Relaxed crystal structures

BiAuO2 (Cmcm), relaxed in HSE06:
{"group": "Cmcm", "cell": {"a": 6.554, "b": 8.319, "c": 5.954}, "sites": [["Bi", "4c", 0, 0.1186, 0.25], ["Au", "4b", 0, 0.5, 0], ["O", "8e", 0.1933, 0, 0]]}
